Relaxed point defects in BaLiSb (P63/mmc)

Each is one defect in a periodic cell, named by the atoms that it adds and removes. Nearby atoms may have rearranged, and its site needn't be the most stable one. Unless it was free, the lattice is the bulk crystal's, which may come from another functional.

Ba in place of one Sb atom (Ba17Li16Sb15, charge -1, atomic moments summing to 0.6 μB), relaxed in r2SCAN+rVV10:
48
Lattice="-4.9047 -8.4952 0 -9.8095 0 0 0 0 -18.215" pbc="T T T"
Li -7.847 -7.401 -16.057
Ba -5.342 -5.818 -16.037
Li -11.973 -7.188 -15.91
Sb -9.71 -5.608 -15.914
Li -9.747 -2.828 -15.936
Li -4.825 -2.516 -15.917
Sb -7.356 -1.452 -15.946
Sb -2.349 -1.408 -15.915
Ba -12.247 -4.252 -13.634
Ba -7.417 -4.152 -13.492
Ba -9.76 -0.089 -13.532
Ba -4.914 -0.011 -13.531
Li -4.888 -5.655 -11.596
Sb -7.346 -7.076 -11.347
Li -9.82 -5.665 -11.301
Sb -9.794 -2.824 -11.269
Li -2.454 -1.423 -11.31
Sb -12.235 -7.083 -11.245
Sb -4.892 -2.809 -11.247
Li -7.341 -1.401 -11.198
Ba -9.768 -8.476 -9.055
Ba -4.886 -8.45 -9.073
Ba -7.304 -4.259 -9.073
Ba -2.452 -4.248 -9.083
Li -12.222 -7.071 -6.833
Li -7.326 -7.066 -6.838
Sb -4.884 -5.654 -6.824
Sb -9.783 -5.646 -6.825
Li -9.778 -2.819 -6.812
Li -4.874 -2.811 -6.831
Sb -7.342 -1.41 -6.815
Sb -2.422 -1.406 -6.822
Ba -9.771 -8.476 -4.592
Ba -4.902 -8.445 -4.572
Ba -7.31 -4.273 -4.572
Ba -2.466 -4.255 -4.566
Li -7.359 -1.411 -2.49
Sb -12.246 -7.087 -2.396
Li -9.836 -5.672 -2.356
Sb -9.818 -2.836 -2.391
Sb -4.903 -2.818 -2.394
Sb -7.351 -7.077 -2.264
Li -2.47 -1.434 -2.347
Li -4.895 -5.658 -2.085
Ba -7.464 -4.129 -0.183
Ba -9.755 -0.132 -0.146
Ba -4.954 -0.033 -0.146
Ba -12.254 -4.253 -0.024

Ba in place of one Sb atom (Ba17Li16Sb15, charge -3), relaxed in r2SCAN+rVV10:
48
Lattice="-4.9047 -8.4952 0 -9.8095 0 0 0 0 -18.215" pbc="T T T"
Ba -2.458 -4.251 -18.191
Li -7.857 -7.368 -16.006
Ba -5.409 -5.96 -15.993
Li -11.973 -7.178 -15.938
Sb -9.722 -5.604 -15.94
Li -9.757 -2.806 -15.923
Li -4.847 -2.548 -15.945
Sb -7.365 -1.425 -15.911
Sb -2.37 -1.37 -15.946
Ba -2.452 -4.243 -13.693
Ba -7.406 -4.22 -13.557
Ba -9.81 -0.056 -13.562
Ba -4.901 -0.002 -13.563
Li -4.879 -5.653 -11.703
Sb -12.23 -7.084 -11.27
Sb -7.353 -7.077 -11.275
Li -9.826 -5.661 -11.332
Sb -9.796 -2.828 -11.273
Sb -4.89 -2.806 -11.27
Li -7.35 -1.409 -11.313
Li -2.457 -1.428 -11.329
Ba -14.677 -8.458 -9.119
Ba -9.785 -8.485 -9.075
Ba -12.262 -4.251 -9.12
Ba -7.302 -4.242 -9.12
Li -7.315 -7.064 -6.866
Li -12.213 -7.067 -6.785
Sb -9.777 -5.642 -6.832
Sb -4.875 -5.648 -6.825
Li -9.77 -2.819 -6.816
Li -4.863 -2.808 -6.793
Sb -7.343 -1.413 -6.805
Sb -2.414 -1.407 -6.836
Ba -9.749 -8.469 -4.572
Ba -4.895 -8.455 -4.532
Ba -7.306 -4.269 -4.537
Ba -12.259 -4.245 -4.538
Sb -12.234 -7.083 -2.418
Sb -9.8 -2.831 -2.389
Sb -4.893 -2.807 -2.411
Li -7.356 -1.413 -2.424
Sb -7.35 -7.075 -2.334
Li -9.829 -5.658 -2.297
Li -2.457 -1.434 -2.287
Li -4.88 -5.651 -1.961
Ba -7.415 -4.184 -0.114
Ba -9.784 -0.084 -0.108
Ba -4.951 -0.022 -0.109

Ba in place of one Sb atom (Ba17Li16Sb15, charge +2, atomic moments summing to 0.3 μB), loosely relaxed in r2SCAN+rVV10:
48
Lattice="-4.9047 -8.4952 0 -9.8095 0 0 0 0 -18.215" pbc="T T T"
Ba -4.504 -5.675 -16.841
Sb -7.524 -1.418 -16.048
Sb -9.897 -5.6 -15.903
Li -5.026 -2.377 -15.931
Sb -2.501 -1.51 -15.901
Li -11.792 -7.392 -15.811
Li -7.662 -7.245 -15.842
Li -9.861 -2.833 -15.674
Ba -7.351 -4.199 -13.553
Ba -2.472 -4.261 -13.499
Ba -9.781 -0.008 -13.528
Ba -4.932 -0.039 -13.435
Sb -7.363 -7.072 -11.42
Li -9.835 -5.672 -11.376
Sb -9.819 -2.835 -11.439
Li -2.474 -1.424 -11.365
Sb -12.267 -7.088 -11.225
Sb -4.918 -2.831 -11.234
Li -4.918 -5.668 -11.13
Li -7.376 -1.42 -11.142
Ba -0.075 -0.062 -9.053
Ba -9.748 -8.457 -9.045
Ba -7.449 -4.278 -9.047
Ba -12.186 -4.205 -9.049
Li -12.249 -7.082 -7.051
Li -4.899 -2.82 -7.035
Sb -4.909 -5.665 -6.95
Sb -7.359 -1.414 -6.878
Li -7.36 -7.081 -6.719
Sb -9.819 -5.675 -6.655
Sb -2.468 -1.414 -6.643
Li -9.804 -2.828 -6.528
Ba -14.628 -8.376 -4.655
Ba -7.219 -4.227 -4.654
Ba -2.601 -4.334 -4.642
Ba -5.017 -0.054 -4.608
Li -2.485 -1.389 -2.767
Li -9.807 -5.695 -2.719
Sb -9.741 -2.806 -2.649
Sb -7.344 -7.068 -2.335
Li -7.313 -1.387 -2.316
Li -4.949 -5.667 -2.212
Sb -4.884 -2.883 -2.08
Sb -12.326 -7.021 -2.041
Ba -11.824 -3.966 -0.357
Ba -7.627 -4.18 -0.173
Ba -9.932 -0.345 -0.235
Ba -9.752 -8.444 -0.121

Ba in place of one Sb atom (Ba17Li16Sb15, charge +4, atomic moments summing to 0.2 μB), loosely relaxed in r2SCAN+rVV10:
48
Lattice="-4.9047 -8.4952 0 -9.8095 0 0 0 0 -18.215" pbc="T T T"
Ba -7.822 -4.043 -18.186
Ba -9.84 -0.496 -18.198
Li -12.038 -7.221 -15.985
Li -4.914 -2.576 -16.026
Sb -7.395 -1.44 -15.897
Sb -9.825 -5.632 -15.799
Sb -2.429 -1.444 -15.82
Li -7.536 -7.181 -15.582
Li -9.808 -2.836 -15.466
Ba -4.977 -0.062 -13.45
Ba -9.735 -0.039 -13.452
Ba -12.248 -4.233 -13.446
Ba -7.339 -4.167 -13.445
Sb -7.347 -7.073 -11.435
Sb -12.282 -7.072 -11.258
Li -9.816 -5.683 -11.327
Sb -9.818 -2.836 -11.305
Li -2.474 -1.413 -11.277
Li -4.913 -5.668 -11.232
Sb -4.911 -2.854 -11.226
Li -7.361 -1.417 -10.996
Ba -9.744 -8.442 -9.027
Ba -4.973 -8.446 -9.01
Ba -12.257 -4.257 -9.002
Ba -7.363 -4.339 -9.009
Li -12.256 -7.073 -6.853
Li -9.799 -2.826 -6.919
Li -4.898 -2.828 -6.901
Sb -7.346 -1.408 -6.89
Sb -9.801 -5.676 -6.706
Sb -2.458 -1.404 -6.736
Li -7.352 -7.076 -6.604
Sb -4.895 -5.658 -6.58
Ba -9.764 -0.104 -4.651
Ba -12.205 -4.194 -4.638
Ba -7.412 -4.139 -4.649
Ba -4.989 -0.054 -4.606
Li -4.911 -5.673 -3.401
Li -9.791 -5.723 -2.583
Li -2.502 -1.364 -2.527
Sb -9.8 -2.825 -2.432
Sb -7.301 -7.048 -2.282
Li -7.304 -1.386 -2.291
Sb -12.301 -7.035 -2.128
Sb -4.885 -2.882 -2.119
Ba -4.964 -5.691 -0.32
Ba -9.706 -8.425 -0.009
Ba -11.859 -4.027 -0.046

Ba in place of one Sb atom (Ba17Li16Sb15, charge -2, atomic moments summing to 0.3 μB), loosely relaxed in r2SCAN+rVV10:
48
Lattice="-4.9047 -8.4952 0 -9.8095 0 0 0 0 -18.215" pbc="T T T"
Ba -12.221 -4.225 -18.21
Li -7.757 -7.333 -16.067
Ba -5.258 -5.814 -16.045
Li -11.969 -7.196 -15.914
Sb -9.719 -5.612 -15.905
Li -9.756 -2.82 -15.917
Li -4.837 -2.515 -15.917
Sb -7.368 -1.448 -15.938
Sb -2.36 -1.388 -15.914
Ba -9.795 -8.491 -13.571
Ba -12.232 -4.232 -13.643
Ba -7.436 -4.181 -13.519
Ba -9.801 -0.097 -13.548
Li -4.911 -5.669 -11.607
Sb -12.238 -7.092 -11.254
Sb -7.367 -7.087 -11.254
Li -9.829 -5.665 -11.315
Sb -9.805 -2.831 -11.291
Sb -4.9 -2.81 -11.254
Li -7.357 -1.411 -11.277
Li -2.461 -1.43 -11.32
Ba -14.691 -8.465 -9.079
Ba -12.262 -4.254 -9.086
Ba -7.315 -4.25 -9.081
Ba -9.789 -8.489 -9.05
Li -7.327 -7.069 -6.87
Li -12.222 -7.071 -6.806
Sb -4.884 -5.655 -6.835
Sb -9.79 -5.645 -6.834
Li -9.776 -2.82 -6.781
Li -4.873 -2.812 -6.81
Sb -7.349 -1.413 -6.805
Sb -2.422 -1.415 -6.836
Ba -9.761 -8.472 -4.595
Ba -4.912 -8.445 -4.554
Ba -7.313 -4.286 -4.553
Ba -2.465 -4.256 -4.556
Li -7.355 -1.41 -2.454
Sb -12.236 -7.084 -2.409
Sb -7.361 -7.083 -2.386
Sb -9.811 -2.833 -2.392
Sb -4.896 -2.811 -2.404
Li -9.839 -5.664 -2.346
Li -2.467 -1.439 -2.332
Li -4.895 -5.659 -2.016
Ba -7.451 -4.195 -0.156
Ba -9.807 -0.098 -0.137
Ba -4.927 -0.014 -0.115

Ba in place of one Li atom (Ba17Li15Sb16, charge +1), loosely relaxed in r2SCAN+rVV10:
48
Lattice="-4.9047 -8.4952 0 -9.8095 0 0 0 0 -18.215" pbc="T T T"
Li -12.254 -7.073 -16.05
Li -4.896 -2.829 -16.053
Li -7.343 -7.071 -16.046
Sb -4.903 -5.661 -16.043
Sb -9.803 -5.643 -15.976
Sb -7.366 -1.42 -15.98
Sb -2.434 -1.419 -15.98
Li -9.796 -2.825 -15.896
Ba -4.904 -0.003 -13.814
Ba -4.908 -8.452 -13.736
Ba -7.322 -4.273 -13.729
Ba -2.482 -4.265 -13.75
Sb -12.087 -7.175 -11.465
Li -9.834 -5.654 -11.522
Sb -9.807 -2.829 -11.495
Sb -4.9 -2.625 -11.458
Li -7.373 -1.416 -11.518
Li -2.457 -1.429 -11.519
Sb -7.539 -7.182 -11.445
Ba -4.931 -5.673 -10.482
Ba -4.93 -0.005 -9.118
Ba -12.011 -4.096 -9.004
Ba -7.633 -4.118 -9
Ba -9.84 -0.303 -9.003
Sb -4.901 -5.662 -6.978
Li -12.254 -7.079 -6.911
Li -7.361 -7.082 -6.891
Li -4.901 -2.824 -6.914
Sb -7.358 -1.416 -6.772
Sb -9.812 -5.663 -6.735
Sb -2.453 -1.418 -6.736
Li -9.801 -2.829 -6.3
Ba -9.823 -8.491 -4.537
Ba -4.88 -8.381 -4.523
Ba -7.252 -4.287 -4.521
Ba -2.543 -4.309 -4.516
Sb -9.814 -2.832 -2.454
Li -9.817 -5.664 -2.351
Li -2.461 -1.418 -2.354
Sb -12.264 -7.081 -2.253
Sb -7.352 -7.075 -2.285
Sb -4.909 -2.834 -2.258
Li -7.368 -1.42 -2.323
Li -4.912 -5.666 -2.07
Ba -9.801 -8.492 -0.019
Ba -12.213 -4.218 -0.025
Ba -7.405 -4.224 -0.029
Ba -9.813 -0.053 -0.024
